Relaxed surfaces of SbInSe3 (R3m)

Miller indices refer to the conventional cell with roughly a = 4.0 Å, c = 28.1 Å. A slab's termination, or an adsorbate's site, needn't be the most stable one. Unless it was free, the lattice is the bulk crystal's, which may come from another functional.

A (0001) slab (2 In, 2 Sb and 6 Se atoms), relaxed in r2SCAN+rVV10 with the first 4 atoms held:
10
Lattice="4.0024 0 0 -2.0012 3.4662 0 0 0 30.3645" pbc="T T F"
Sb 0 0 12.192
Se 2.001 1.155 13.721
Se 0 2.311 16.644
In 0 0 17.976
Se 0 0 7.178
In 2.001 1.155 8.49
Se 0 2.311 10.296
Se 2.001 1.155 19.769
Sb 0 2.311 21.668
Se 0 0 23.202

A (11-20) slab (6 In, 6 Sb and 18 Se atoms), relaxed in r2SCAN+rVV10 with the first 10 atoms held:
30
Lattice="6.9323 0 0 2.3108 9.4738 0 0 0 24.3459" pbc="T T F"
Se 4.622 1.472 11.172
Se 2.311 4.395 11.172
In 6.932 5.728 11.172
Se 4.622 7.5 11.172
Sb 2.311 9.417 11.172
Se 1.155 1.472 13.174
Se 5.777 4.395 13.174
In 3.466 5.728 13.174
Se 8.088 7.5 13.174
Sb 5.777 9.417 13.174
Se 2.111 4.527 6.774
Se 4.65 1.265 7.144
Se 4.861 7.198 7.184
Sb 9.07 9.353 7.213
In 6.933 5.666 7.548
In 3.448 5.411 8.873
Se 1.204 1.314 8.953
Sb 5.765 9.23 9.017
Se 8.314 7.52 9.07
Se 5.773 4.155 9.329
Se 2.307 4.155 15.017
Se 4.848 7.52 15.276
Sb 2.299 9.23 15.329
Se 4.671 1.314 15.393
In 6.914 5.411 15.473
In 3.467 5.666 16.798
Sb 5.604 9.353 17.133
Se 1.184 1.265 17.202
Se 8.327 7.198 17.162
Se 5.577 4.527 17.572

A (0 1 -1 11) slab (6 In, 6 Sb and 18 Se atoms), relaxed in r2SCAN+rVV10 with the first 12 atoms held:
30
Lattice="4.0024 0 0 2.0012 15.8517 0 0 0 27.1878" pbc="T T F"
Se 4.002 8.393 11.313
Se 4.002 2.94 11.732
In 2.001 10.115 11.691
Se 4.002 12.101 12.422
Sb 2.001 14.173 13.268
Se 2.001 5.614 13.385
Se 2.001 0.161 13.803
In 4.002 7.336 13.762
Se 2.001 9.322 14.493
Sb 4.002 11.394 15.339
Se 4.002 2.835 15.456
Se 2.001 13.234 15.875
Se 4.002 14.074 7.114
In 2.001 15.734 7.894
Se 2.001 1.741 8.223
Se 2.001 11.136 9.196
Sb 4.002 4.131 9.284
In 4.002 12.841 9.508
Se 2.001 5.771 9.778
Se 2.001 14.794 10.419
Sb 2.001 1.117 11.096
In 2.001 4.538 15.926
Se 4.002 6.528 16.787
In 4.002 1.459 17.64
Sb 2.001 8.74 17.557
Se 4.002 10.584 17.999
Se 2.001 0.033 18.241
Se 2.001 3.896 18.598
Sb 4.002 5.772 19.343
Se 2.001 7.762 19.959

A (01-18) slab (6 In, 6 Sb and 18 Se atoms), relaxed in r2SCAN+rVV10 with the first 10 atoms held:
30
Lattice="4.0024 0 0 0 13.2358 0 0 0 28.0115" pbc="T T F"
Se 0 11.867 12.132
In 2.001 0.392 12.236
Se 0 2.467 12.646
Sb 2.001 4.646 13.158
Se 0 6.547 13.399
Se 2.001 9.446 14.613
In 0 11.207 14.716
Se 2.001 0.047 15.127
Sb 0 2.225 15.639
Se 2.001 4.127 15.88
Se 0 3.516 7.053
In 2.001 5.271 7.569
Se 0 7.162 7.594
Sb 2.001 9.727 8.146
Se 0 11.417 8.42
Se 2.001 0.996 9.608
In 0 2.729 9.632
Se 2.001 4.773 10.215
Sb 0 7.04 10.504
Se 2.001 8.948 10.732
Se 0 6.909 16.861
In 2.001 8.651 17.215
Se 0 10.765 17.765
Sb 2.001 13.107 18.195
Se 0 1.75 18.407
In 0 5.948 19.275
Se 2.001 8.403 19.915
Se 2.001 4.585 20.038
Sb 0 10.418 20.395
Se 2.001 12.441 20.728
